Relaxed surfaces of SnMg22Te24 (Amm2)

Miller indices refer to the conventional cell with roughly a = 27.3 Å, b = 9.1 Å, c = 12.8 Å. A slab's termination, or an adsorbate's site, needn't be the most stable one. Unless it was free, the lattice is the bulk crystal's, which may come from another functional.

A (010) slab (66 Mg, 3 Sn and 72 Te atoms), relaxed in r2SCAN:
141
Lattice="12.83 0 0 0 27.3466 0 0 0 28.2566" pbc="T T F"
Te 11.351 4.478 7.107
Te 11.358 9.084 7.069
Te 11.342 13.673 7.079
Te 11.358 18.263 7.069
Te 11.351 22.869 7.107
Te 11.334 0 7.348
Mg 10.193 6.798 7.823
Mg 10.206 11.374 7.837
Mg 10.206 15.973 7.837
Mg 10.193 20.549 7.823
Mg 9.959 2.362 7.982
Mg 9.959 24.984 7.982
Te 1.675 11.366 9.337
Te 1.675 15.981 9.337
Te 1.647 6.731 9.365
Mg 0.147 9.066 9.388
Mg 0.154 13.673 9.381
Mg 0.147 18.281 9.388
Te 1.647 20.616 9.365
Te 7.755 2.028 9.511
Te 1.643 2.2 9.502
Mg 12.823 4.543 9.505
Te 7.949 6.807 9.503
Te 7.95 11.379 9.518
Te 7.95 15.967 9.518
Te 7.949 20.54 9.503
Mg 12.823 22.804 9.505
Te 1.643 25.147 9.502
Te 7.755 25.318 9.511
Sn 12.813 0 9.716
Mg 6.706 4.42 10.078
Mg 6.582 9.086 10.101
Mg 6.587 13.673 10.101
Mg 6.582 18.261 10.101
Mg 6.706 22.926 10.078
Te 4.791 0 11.73
Mg 9.484 2.164 11.676
Te 11.186 9.086 11.74
Mg 2.913 11.379 11.731
Te 11.188 13.673 11.738
Mg 2.913 15.967 11.731
Te 11.186 18.261 11.74
Mg 9.484 25.183 11.676
Te 4.636 4.516 11.841
Te 11.085 4.466 11.803
Mg 2.917 6.775 11.752
Mg 2.917 20.571 11.752
Te 4.636 22.831 11.841
Te 11.085 22.88 11.803
Mg 9.605 6.809 11.88
Te 4.595 9.083 11.903
Mg 9.631 11.38 11.894
Te 4.605 13.673 11.906
Mg 9.631 15.967 11.894
Te 4.595 18.263 11.903
Mg 9.605 20.538 11.88
Te 11.233 0 12.02
Mg 2.983 2.195 11.989
Mg 2.983 25.151 11.989
Sn 6.112 0 14.128
Te 1.337 2.116 14.128
Te 7.907 2.209 14.128
Mg 12.733 4.432 14.128
Mg 6.196 4.546 14.128
Te 1.438 6.792 14.128
Te 7.904 6.789 14.128
Mg 6.267 9.084 14.128
Mg 12.682 9.088 14.128
Te 1.458 11.383 14.128
Te 7.916 11.375 14.128
Mg 6.281 13.673 14.128
Mg 12.68 13.673 14.128
Te 1.458 15.964 14.128
Te 7.916 15.971 14.128
Mg 6.267 18.262 14.128
Mg 12.682 18.258 14.128
Te 1.438 20.555 14.128
Te 7.904 20.558 14.128
Mg 6.196 22.801 14.128
Mg 12.733 22.915 14.128
Te 7.907 25.138 14.128
Te 1.337 25.231 14.128
Te 11.233 0 16.237
Mg 2.983 2.195 16.267
Mg 2.983 25.151 16.267
Te 4.636 4.516 16.416
Mg 9.605 6.809 16.377
Te 4.595 9.083 16.354
Mg 9.631 11.38 16.363
Te 4.605 13.673 16.351
Mg 9.631 15.967 16.363
Te 4.595 18.263 16.354
Mg 9.605 20.538 16.377
Te 4.636 22.831 16.416
Te 4.791 0 16.526
Te 11.085 4.466 16.454
Mg 2.917 6.775 16.504
Te 11.186 9.086 16.516
Mg 2.913 11.379 16.526
Te 11.188 13.673 16.518
Mg 2.913 15.967 16.526
Te 11.186 18.261 16.516
Mg 2.917 20.571 16.504
Te 11.085 22.88 16.454
Mg 9.484 2.164 16.58
Mg 9.484 25.183 16.58
Mg 6.706 4.42 18.179
Mg 6.582 9.086 18.155
Mg 6.587 13.673 18.156
Mg 6.582 18.261 18.155
Mg 6.706 22.926 18.179
Sn 12.813 0 18.54
Te 7.755 2.028 18.745
Te 7.95 11.379 18.739
Te 7.95 15.967 18.739
Te 7.755 25.318 18.745
Te 1.643 2.2 18.755
Mg 12.823 4.543 18.752
Te 7.949 6.807 18.753
Te 7.949 20.54 18.753
Mg 12.823 22.804 18.752
Te 1.643 25.147 18.755
Te 1.647 6.731 18.892
Mg 0.147 9.066 18.869
Te 1.675 11.366 18.92
Mg 0.154 13.673 18.876
Te 1.675 15.981 18.92
Mg 0.147 18.281 18.869
Te 1.647 20.616 18.892
Mg 9.959 2.362 20.275
Mg 9.959 24.984 20.275
Mg 10.193 6.798 20.433
Mg 10.206 11.374 20.42
Mg 10.206 15.973 20.42
Mg 10.193 20.549 20.433
Te 11.334 0 20.909
Te 11.351 4.478 21.15
Te 11.351 22.869 21.15
Te 11.358 9.084 21.187
Te 11.342 13.673 21.178
Te 11.358 18.263 21.187

A (001) slab (44 Mg, 2 Sn and 48 Te atoms), relaxed in r2SCAN with the first 35 atoms held:
94
Lattice="9.153 0 0 0 27.3466 0 0 0 27.1556" pbc="T T F"
Te 4.576 2.203 11.903
Te 4.576 25.144 11.903
Te 0 6.808 11.98
Te 4.576 6.766 11.973
Te 0 11.384 11.978
Te 4.576 11.372 11.977
Te 0 15.963 11.978
Te 4.576 15.974 11.977
Te 0 20.538 11.98
Te 4.576 20.581 11.973
Te 0 2.086 12.118
Te 0 25.261 12.118
Mg 0 4.444 13.488
Mg 0 22.903 13.488
Mg 4.576 4.528 13.643
Mg 0 9.093 13.58
Mg 4.576 9.073 13.575
Mg 0 13.673 13.581
Mg 4.576 13.673 13.575
Mg 0 18.254 13.58
Mg 4.576 18.273 13.575
Mg 4.576 22.819 13.643
Sn 4.576 0 13.674
Te 2.185 0 15.042
Te 6.968 0 15.042
Te 2.259 4.495 15.187
Te 6.894 4.495 15.187
Te 2.289 9.086 15.184
Te 6.864 9.086 15.184
Te 2.289 13.673 15.185
Te 6.864 13.673 15.185
Te 2.289 18.261 15.184
Te 6.864 18.261 15.184
Te 2.259 22.851 15.187
Te 6.894 22.851 15.187
Sn 0 0 7.027
Te 2.367 0 8.572
Te 6.786 0 8.572
Te 2.386 4.42 8.847
Te 6.767 4.42 8.847
Te 2.13 9.072 8.764
Te 7.023 9.072 8.764
Te 2.453 13.673 8.768
Te 6.7 13.673 8.768
Te 2.13 18.274 8.764
Te 7.023 18.274 8.764
Te 2.386 22.926 8.847
Te 6.767 22.926 8.847
Mg 4.576 9.054 9.745
Mg 0 13.673 9.731
Mg 4.576 18.292 9.745
Mg 0 4.334 10.07
Mg 0 23.013 10.07
Mg 2.217 2.116 10.345
Mg 6.936 2.116 10.345
Mg 2.264 6.76 10.255
Mg 6.889 6.76 10.255
Mg 2.291 11.37 10.269
Mg 6.862 11.37 10.269
Mg 2.291 15.977 10.269
Mg 6.862 15.977 10.269
Mg 2.264 20.587 10.255
Mg 6.889 20.587 10.255
Mg 2.217 25.23 10.345
Mg 6.936 25.23 10.345
Mg 2.353 2.034 16.881
Mg 6.8 2.034 16.881
Mg 2.29 6.788 16.87
Mg 6.863 6.788 16.87
Mg 2.288 11.376 16.879
Mg 6.865 11.376 16.879
Mg 2.288 15.97 16.879
Mg 6.865 15.97 16.879
Mg 2.29 20.559 16.87
Mg 6.863 20.559 16.87
Mg 2.353 25.312 16.881
Mg 6.8 25.312 16.881
Mg 4.576 4.503 17.329
Mg 4.576 22.844 17.329
Mg 0 9.055 17.449
Mg 0 18.292 17.449
Mg 4.576 13.673 17.468
Te 0 1.402 18.363
Te 0 6.581 18.392
Te 4.576 6.934 18.379
Te 4.576 11.208 18.398
Te 0 11.515 18.403
Te 0 15.832 18.403
Te 4.576 16.139 18.398
Te 4.576 20.413 18.379
Te 0 20.766 18.392
Te 0 25.944 18.363
Te 4.576 2.127 18.489
Te 4.576 25.219 18.489

A (120) slab (66 Mg, 3 Sn and 72 Te atoms), relaxed in r2SCAN with the first 51 atoms held:
141
Lattice="12.83 0 0 6.415 27.7269 0 0 0 27.8938" pbc="T T F"
Mg 3.203 12.356 11.674
Mg 9.618 12.357 11.67
Te 14.5 26.309 11.687
Te 7.871 26.425 11.706
Te 11.219 14.619 12.049
Sn 6.315 0.755 12.051
Te 4.804 14.619 12.052
Te 1.456 2.813 12.395
Te 8.085 2.928 12.414
Mg 9.618 16.882 12.427
Mg 16.033 16.881 12.431
Mg 12.916 5.139 12.784
Mg 6.345 5.221 12.798
Te 4.804 19.144 12.809
Te 11.219 19.144 12.807
Te 8.016 7.428 13.167
Te 14.423 7.47 13.174
Mg 9.62 21.41 13.175
Mg 16.035 21.406 13.199
Mg 6.413 9.704 13.548
Te 17.632 23.676 13.537
Mg 12.823 9.723 13.551
Te 11.217 23.666 13.594
Mg 9.61 25.957 13.724
Te 8.011 11.972 13.928
Te 14.425 11.983 13.93
Te 11.362 0.395 14.205
Mg 16.025 25.884 14.16
Mg 6.413 14.241 14.307
Mg 12.823 14.241 14.307
Te 4.947 0.361 14.41
Mg 3.195 2.598 14.455
Te 8.011 16.51 14.687
Te 14.425 16.499 14.685
Mg 9.61 2.525 14.891
Te 11.217 4.816 15.021
Te 4.802 4.807 15.078
Mg 6.413 18.778 15.067
Mg 12.823 18.759 15.064
Mg 3.205 7.077 15.416
Mg 9.62 7.073 15.44
Te 14.423 21.012 15.441
Te 8.016 21.054 15.448
Te 4.804 9.339 15.806
Te 11.219 9.338 15.808
Mg 6.345 23.261 15.817
Mg 12.916 23.344 15.831
Mg 3.203 11.601 16.184
Mg 9.618 11.601 16.187
Te 8.085 25.554 16.201
Te 14.286 25.67 16.22
Te 5.469 15.416 7.256
Te 8.122 27.076 7.26
Te 8.039 3.57 7.575
Te 10.862 15.351 7.558
Te 1.724 3.722 7.948
Te 4.966 19.909 8.136
Te 11.585 20.061 8.14
Mg 8.151 15.176 8.284
Te 8.23 8.152 8.43
Sn 0.508 1.336 8.471
Te 14.588 8.167 8.486
Mg 16.807 17.398 8.451
Mg 6.959 5.724 8.618
Mg 10.242 17.783 8.561
Te 17.825 24.303 8.839
Mg 13.137 5.924 8.929
Te 11.387 24.492 8.865
Mg 16.44 21.993 9.21
Mg 10.147 22.112 9.189
Te 14.722 12.819 9.264
Mg 5.288 13.876 9.442
Mg 6.774 10.115 9.471
Mg 13.42 10.414 9.501
Te 7.832 12.619 9.466
Mg 12.735 14.874 9.632
Mg 9.66 26.516 9.639
Te 4.986 1.085 9.651
Mg 9.411 3.412 9.809
Mg 16.546 26.427 9.787
Te 11.201 1.207 10.136
Te 14.504 17.142 10.074
Te 8.049 17.301 10.201
Mg 3.29 3.227 10.391
Te 4.85 5.558 10.481
Mg 6.405 19.542 10.459
Mg 12.923 19.476 10.49
Te 11.107 5.532 10.665
Mg 9.586 7.867 10.827
Mg 3.165 7.753 10.854
Te 8.027 21.773 10.929
Te 14.384 21.817 11.023
Te 11.262 10.123 11.234
Mg 6.491 24.118 11.225
Mg 12.682 24.081 11.238
Te 4.747 10.034 11.318
Sn 12.831 0.017 16.502
Te 4.816 13.864 16.548
Te 11.2 13.912 16.57
Te 1.644 2.284 16.849
Te 7.89 2.102 16.935
Mg 9.56 16.138 17.019
Mg 15.985 16.064 17.007
Mg 12.854 4.576 17.343
Te 4.81 18.32 17.288
Mg 6.473 4.416 17.409
Te 11.288 18.483 17.424
Te 8.021 6.828 17.711
Te 1.707 6.82 17.809
Mg 16.131 20.597 17.762
Mg 9.461 20.802 17.812
Mg 16.364 25.292 17.855
Mg 6.248 9.265 18.047
Te 11.134 23.017 17.985
Te 17.674 22.884 18.146
Mg 12.734 9.079 18.218
Mg 12.774 20.93 18.196
Mg 13.276 13.448 18.334
Te 11.397 27.31 18.29
Mg 6.803 13.686 18.427
Te 14.586 11.126 18.533
Te 8.127 11.299 18.521
Mg 10.007 2.066 18.554
Mg 3.79 1.87 18.709
Mg 9.541 25.48 18.913
Te 17.886 27.395 18.886
Mg 6.863 18.143 19.107
Mg 13.428 17.856 19.174
Mg 10.226 6.222 19.341
Te 14.686 15.52 19.397
Te 8.203 15.787 19.403
Mg 4.013 6.593 19.487
Te 11.569 3.942 19.715
Te 4.992 4.087 19.73
Te 14.572 20.168 20.014
Mg 7.027 22.771 19.972
Mg 8.369 8.872 20.065
Te 8.147 20.263 20.154
Te 11.05 8.517 20.488
Te 5.562 8.625 20.594
Te 7.955 24.982 20.981
